Relaxed structures: P31c Si3N4(10-10) on Pm-3m KTaO3(110)

1 cell of Si3N4(10-10) on 2 of KTaO3(110), with [0001] along [1-10]; the film is strained by +2.8% and +0.3% in the plane and −1.0% along its normal. The learned potential PET-MAD placed the film on the substrate, for up to three pairs of terminations. DFT then relaxed up to 6 Å on each side of the interface, with the rest of the substrate held and the rest of the film rigid, and the same atoms of each slab alone.

The interface (14 K, 48 N, 42 O, 36 Si and 14 Ta atoms), relaxed in r2SCAN+rVV10:
154
Lattice="0 5.6315 0 -7.9641 0 0 0 0 53.76" pbc="T T F"
O -5.971 3.974 7.019
O -1.989 3.974 7.019
K -3.983 5.551 7.786
K -0.002 5.551 7.786
O -3.982 2.581 8.374
O 0 2.581 8.374
Ta -5.981 2.902 8.454
Ta -1.999 2.902 8.454
O -5.972 1.135 9.569
O -1.99 1.135 9.569
O -5.976 4.091 9.857
O -1.994 4.091 9.857
Ta -5.974 0.048 11.143
Ta -1.992 0.048 11.143
K -3.983 2.818 11.197
K -0.002 2.818 11.197
O -3.982 5.622 11.18
O 0 5.622 11.18
O -5.973 1.408 12.558
O -1.991 1.408 12.558
O -5.973 4.224 12.558
O -1.991 4.224 12.558
K -3.982 0 13.966
K 0 0 13.966
Ta -5.973 2.816 13.966
O -3.982 2.816 13.966
Ta -1.991 2.816 13.966
O 0 2.816 13.966
O -5.973 1.408 15.373
O -1.991 1.408 15.373
O -5.973 4.224 15.373
O -1.991 4.224 15.373
Ta -5.973 0 16.781
O -3.982 0 16.781
Ta -1.991 0 16.781
O 0 0 16.781
K -3.982 2.816 16.781
K 0 2.816 16.781
O -5.973 1.408 18.189
O -1.991 1.408 18.189
O -5.973 4.224 18.189
O -1.991 4.224 18.189
K -3.982 0 19.597
K 0 0 19.597
Ta -5.973 2.816 19.597
O -3.982 2.816 19.597
Ta -1.991 2.816 19.597
O 0 2.816 19.597
O -5.988 1.419 21.006
O -1.979 1.458 21.043
O -5.994 4.234 21.007
O -1.969 4.272 20.978
O -3.986 0.009 22.323
Ta -5.964 0.023 22.387
K -3.958 2.788 22.399
K -0.027 2.809 22.382
Ta -1.998 5.561 22.445
O -7.96 0.032 22.462
O -5.862 1.43 23.839
O -5.898 4.214 23.81
O -2.062 4.166 23.756
O -2.124 1.369 23.992
K -4.029 5.403 24.906
O 0 2.799 24.99
K -7.872 5.553 25.083
Ta -6.095 2.844 25.264
Ta -1.877 2.64 25.46
O -4.014 2.534 25.997
O -1.729 4.296 26.442
O -6.298 4.237 26.697
N -6.28 1.549 26.762
N -1.246 1.398 26.905
N -3.842 0.103 27.24
Si -4.63 1.538 27.339
Si -2.203 5.566 27.392
Si -7.65 1.566 27.825
Si -6.56 4.388 28.344
N -7.552 0.13 28.757
N -7.514 2.983 28.794
N -4.48 1.692 29.035
N -2.209 5.271 29.048
N -5.117 4.401 29.325
Si -3.883 0.044 29.429
Si -0.835 5.613 29.991
Si -4.869 2.902 30.177
Si -7.841 2.803 30.516
N -1.054 1.539 30.77
N -0.488 4.339 31.081
N -3.517 0.259 31.205
N -6.251 2.524 31.153
N -3.546 3.069 31.285
Si -2.594 1.663 31.649
Si -3.609 4.518 32.245
Si -6.025 2.858 32.837
Si -0.597 4.489 32.796
N -5.18 4.389 33.05
N -7.702 3.061 33.338
N -7.701 0.244 33.379
N -2.251 1.669 33.362
N -2.249 4.488 33.36
N -5.178 1.574 33.666
Si -6.023 0.044 33.879
Si -0.597 1.674 33.921
Si -3.609 1.665 34.462
Si -2.572 4.485 35.063
N -3.557 0.227 35.445
N -3.482 3.055 35.471
N -6.248 5.341 35.564
N -0.533 1.545 35.653
N -1.071 4.377 35.964
Si -7.848 0.014 36.205
Si -4.866 0.012 36.581
Si -0.881 2.827 36.776
Si -3.867 2.829 37.155
N -5.056 1.562 37.395
N -4.512 4.363 37.704
N -2.264 2.525 37.791
N -7.462 0.238 37.89
N -7.539 3.043 37.917
Si -6.555 1.669 38.298
Si -7.59 4.48 38.9
Si -4.579 4.489 39.437
Si -2.043 2.858 39.478
N -1.198 4.389 39.69
N -3.719 0.244 40.02
N -6.233 1.669 40.002
N -3.72 3.061 39.978
N -6.231 4.488 40
N -1.196 1.574 40.306
Si -2.041 0.044 40.519
Si -4.579 1.674 40.561
Si -7.591 1.665 41.102
Si -6.552 4.476 41.69
N -7.542 0.212 42.073
N -7.442 3.038 42.118
N -2.28 5.358 42.207
N -4.526 1.566 42.303
N -5.057 4.375 42.581
Si -3.901 0.008 42.826
Si -0.868 5.591 43.207
Si -4.856 2.866 43.454
Si -7.792 2.833 43.806
N -1.019 1.537 44.043
N -0.501 4.346 44.319
N -3.532 0.295 44.487
Si -2.618 1.698 44.532
N -6.22 2.59 44.493
N -3.444 3.128 44.488
Si -3.543 4.591 45.687
Si -6.197 3.407 46.052
Si -0.796 4.267 46.067
N -5.009 4.415 46.405
N -2.194 4.833 46.605
N -7.676 3.274 46.747

The strained slab of P31c Si3N4(10-10) alone (48 N and 36 Si atoms), relaxed in r2SCAN+rVV10:
84
Lattice="0 5.6315 0 -7.9641 0 0 0 0 33.6" pbc="T T F"
N -3.693 1.105 6.691
N -0.863 1.56 6.896
N -6.138 2.822 7.311
Si -2.214 0.841 7.402
Si -4.734 1.941 7.595
Si -7.552 1.796 7.909
Si -6.545 4.21 8.561
N -7.362 0.16 8.8
N -2.275 5.566 8.91
N -7.723 3.069 9.092
N -4.557 1.561 9.259
N -4.995 4.325 9.423
Si -3.862 0.02 9.692
Si -0.81 0.013 9.953
Si -4.871 2.836 10.366
Si -7.923 2.842 10.739
N -1.054 1.506 10.927
N -0.59 4.405 11.209
N -6.284 2.587 11.325
N -3.467 0.204 11.374
N -3.555 3.02 11.47
Si -2.559 1.629 11.809
Si -3.607 4.481 12.423
Si -6.033 2.894 12.994
Si -0.605 4.525 12.953
N -5.188 4.425 13.207
N -7.709 0.28 13.537
N -2.259 1.705 13.519
N -7.71 3.096 13.495
N -2.257 4.524 13.517
N -5.186 1.61 13.823
Si -6.031 0.08 14.036
Si -0.605 1.71 14.078
Si -3.617 1.701 14.619
Si -2.58 4.521 15.22
N -3.565 0.263 15.602
N -3.49 3.091 15.628
N -6.256 5.377 15.721
N -0.541 1.581 15.81
N -1.079 4.413 16.121
Si -7.856 0.05 16.362
Si -4.874 0.048 16.738
Si -0.889 2.863 16.933
Si -3.875 2.865 17.312
N -5.065 1.598 17.552
N -2.272 2.561 17.948
N -4.52 4.399 17.861
N -7.471 0.274 18.047
N -7.547 3.079 18.075
Si -6.563 1.705 18.455
Si -7.598 4.516 19.057
Si -2.051 2.894 19.635
Si -4.587 4.525 19.594
N -1.206 4.425 19.847
N -3.728 3.096 20.136
N -3.727 0.28 20.177
N -6.241 1.705 20.159
N -6.239 4.524 20.157
N -1.204 1.61 20.463
Si -2.049 0.08 20.676
Si -4.587 1.71 20.718
Si -7.599 1.701 21.259
Si -6.561 4.512 21.847
N -7.55 0.248 22.23
N -7.45 3.073 22.275
N -2.288 5.394 22.364
N -4.534 1.602 22.46
N -5.065 4.411 22.738
Si -3.91 0.044 22.983
Si -0.876 5.627 23.364
Si -4.864 2.902 23.611
Si -7.8 2.869 23.963
N -1.027 1.573 24.2
N -0.51 4.382 24.476
N -3.54 0.331 24.644
N -6.228 2.626 24.65
N -3.452 3.164 24.645
Si -2.626 1.734 24.689
Si -3.551 4.626 25.844
Si -6.205 3.443 26.209
Si -0.804 4.303 26.224
N -5.017 4.45 26.562
N -2.202 4.869 26.763
N -7.684 3.31 26.904

The interface (14 K, 48 N, 42 O, 36 Si and 14 Ta atoms), relaxed in r2SCAN+rVV10:
154
Lattice="0 5.6315 0 -7.9641 0 0 0 0 53.76" pbc="T T F"
O -5.971 3.974 6.787
O -1.989 3.974 6.787
K -3.983 5.551 7.553
K -0.002 5.551 7.553
O -3.982 2.581 8.142
O 0 2.581 8.142
Ta -5.981 2.902 8.222
Ta -1.999 2.902 8.222
O -5.972 1.135 9.337
O -1.99 1.135 9.337
O -5.976 4.091 9.625
O -1.994 4.091 9.625
Ta -5.974 0.048 10.911
Ta -1.992 0.048 10.911
O -3.982 5.622 10.948
O 0 5.622 10.948
K -3.983 2.818 10.964
K -0.002 2.818 10.964
O -5.973 1.408 12.325
O -1.991 1.408 12.325
O -5.973 4.224 12.325
O -1.991 4.224 12.325
K -3.982 0 13.733
K 0 0 13.733
Ta -5.973 2.816 13.733
O -3.982 2.816 13.733
Ta -1.991 2.816 13.733
O 0 2.816 13.733
O -5.973 1.408 15.141
O -1.991 1.408 15.141
O -5.973 4.224 15.141
O -1.991 4.224 15.141
Ta -5.973 0 16.549
O -3.982 0 16.549
Ta -1.991 0 16.549
O 0 0 16.549
K -3.982 2.816 16.549
K 0 2.816 16.549
O -5.973 1.408 17.957
O -1.991 1.408 17.957
O -5.973 4.224 17.957
O -1.991 4.224 17.957
K -3.982 0 19.365
K 0 0 19.365
Ta -5.973 2.816 19.365
O -3.982 2.816 19.365
Ta -1.991 2.816 19.365
O 0 2.816 19.365
O -1.99 4.191 20.748
O -5.969 1.403 20.808
O -1.992 1.401 20.819
O -5.971 4.191 20.771
K -3.958 2.789 22.135
K -0.018 2.787 22.133
O -7.951 5.59 22.13
Ta -5.972 0.011 22.157
Ta -1.985 0.017 22.218
O -3.99 5.582 22.15
O -1.976 4.041 23.457
O -5.982 4.085 23.511
O -5.969 1.188 23.708
O -1.985 1.106 23.764
Ta -5.974 2.807 24.799
O -4.003 2.562 24.919
Ta -1.977 2.874 24.888
O -7.921 2.564 25.011
K -3.885 5.615 25.938
O -2.049 3.894 26.326
O -5.865 3.828 26.445
K -0.256 0.003 26.618
Si -5.705 3.533 28.055
N -5.353 1.853 28.407
N -2.541 1.036 28.5
N -7.291 3.376 28.783
N -4.822 4.773 28.78
Si -4.098 0.772 28.962
N -7.886 0.523 29.163
Si -6.829 1.809 29.397
Si -1.567 0.742 29.85
Si -7.745 4.599 29.911
Si -4.837 4.628 30.536
N -1.395 4.7 30.544
N -4.1 0.537 30.737
N -3.932 3.273 31.042
N -6.437 1.873 31.072
N -1.306 1.975 31.134
N -6.463 4.612 31.081
Si -2.225 3.465 31.448
Si -4.788 1.852 31.583
Si -7.806 1.846 32.112
Si -6.789 4.638 32.748
N -7.696 0.444 33.123
N -7.746 3.256 33.13
N -2.463 3.741 33.174
N -4.692 1.923 33.303
N -5.261 4.742 33.611
Si -4.074 3.473 33.853
Si -1.092 3.476 34.229
Si -5.071 0.661 34.424
Si -0.093 0.658 34.803
N -1.282 1.926 35.043
N -6.454 0.963 35.439
N -0.738 4.756 35.352
N -3.688 3.25 35.538
N -3.765 0.445 35.565
Si -2.781 1.819 35.946
Si -3.816 4.639 36.548
Si -6.233 0.63 37.126
Si -0.805 4.63 37.084
N -5.388 4.73 37.338
N -7.91 0.427 37.626
N -2.457 4.631 37.648
N -2.459 1.819 37.65
N -7.909 3.244 37.668
N -5.386 1.914 37.954
Si -0.805 1.814 38.209
Si -6.231 3.444 38.167
Si -3.817 1.823 38.75
Si -2.78 4.634 39.351
N -3.765 3.261 39.733
N -3.69 0.433 39.759
N -0.741 1.943 39.941
N -6.456 3.778 39.852
N -1.279 4.742 40.252
Si -0.092 3.473 40.493
Si -5.074 3.476 40.869
Si -1.089 0.661 41.065
Si -4.075 0.658 41.443
N -5.264 1.926 41.684
N -4.72 4.756 41.992
N -2.472 0.963 42.079
N -7.741 0.448 42.151
N -7.698 3.262 42.171
Si -6.794 1.828 42.54
Si -7.81 4.672 43.167
Si -4.811 4.681 43.706
Si -2.228 0.662 43.815
N -1.315 4.797 44.105
N -3.947 0.478 44.225
N -6.476 1.799 44.216
N -6.456 4.694 44.227
N -4.118 3.368 44.53
Si -4.836 1.855 44.684
N -1.408 1.891 44.732
Si -7.777 1.801 45.386
Si -1.555 3.59 45.42
Si -6.868 4.578 45.897
N -7.908 3.323 46.141
Si -4.04 3.615 46.331
N -7.273 0.564 46.504
N -4.775 1.984 46.506
N -2.528 4.013 46.683
N -5.342 4.662 46.818
Si -5.643 0.676 46.956

The strained slab of P31c Si3N4(10-10) alone (48 N and 36 Si atoms), relaxed in r2SCAN+rVV10:
84
Lattice="0 5.6315 0 -7.9641 0 0 0 0 32" pbc="T T F"
Si -5.606 3.453 6.667
N -5.301 1.812 6.818
N -2.497 1.152 6.937
N -7.237 3.334 7.132
N -4.741 4.758 7.12
Si -4.011 0.75 7.304
N -7.872 0.468 7.492
Si -6.828 1.723 7.738
Si -1.522 0.733 8.203
Si -7.745 4.572 8.243
Si -4.814 4.62 8.942
N -1.381 4.666 8.889
N -4.095 0.51 9.099
N -6.428 1.841 9.414
N -3.92 3.251 9.405
N -6.454 4.577 9.424
N -1.275 1.946 9.507
Si -2.2 3.431 9.799
Si -4.782 1.828 9.935
Si -7.784 1.821 10.471
Si -6.774 4.61 11.1
N -7.674 0.416 11.475
N -7.721 3.229 11.49
N -2.445 3.712 11.524
N -4.681 1.898 11.655
N -5.243 4.715 11.963
Si -4.056 3.446 12.204
Si -1.074 3.449 12.58
Si -5.053 0.633 12.775
Si -0.075 0.631 13.154
N -1.265 1.899 13.395
N -0.72 4.729 13.703
N -6.437 0.936 13.79
N -3.748 0.418 13.917
N -3.671 3.222 13.889
Si -2.763 1.792 14.297
Si -3.798 4.612 14.899
Si -0.787 4.603 15.436
Si -6.215 0.603 15.477
N -5.37 4.703 15.689
N -7.893 0.4 15.977
N -2.441 1.792 16.002
N -7.891 3.216 16.019
N -2.439 4.604 15.999
N -5.368 1.887 16.305
Si -6.213 3.417 16.518
Si -0.787 1.787 16.56
Si -3.8 1.796 17.101
Si -2.762 4.607 17.703
N -3.672 0.405 18.11
N -3.747 3.234 18.084
N -6.438 3.751 18.203
N -0.723 1.916 18.292
N -1.261 4.715 18.603
Si -0.074 3.446 18.845
Si -5.056 3.449 19.221
Si -1.071 0.633 19.416
Si -4.058 0.631 19.795
N -5.247 1.899 20.035
N -4.702 4.729 20.344
N -2.455 0.936 20.431
N -7.723 0.421 20.503
N -7.68 3.235 20.522
Si -6.776 1.8 20.892
Si -7.793 4.645 21.518
Si -4.793 4.654 22.057
Si -2.21 0.635 22.166
N -1.297 4.769 22.456
N -3.93 0.451 22.576
N -6.458 1.772 22.567
N -6.438 4.667 22.578
N -4.1 3.34 22.881
Si -4.818 1.827 23.035
N -1.39 1.864 23.084
Si -7.76 1.774 23.737
Si -1.538 3.563 23.772
Si -6.85 4.55 24.248
N -7.89 3.296 24.492
Si -4.022 3.587 24.683
N -7.255 0.536 24.856
N -4.757 1.956 24.857
N -2.511 3.986 25.034
N -5.324 4.635 25.169
Si -5.625 0.649 25.307
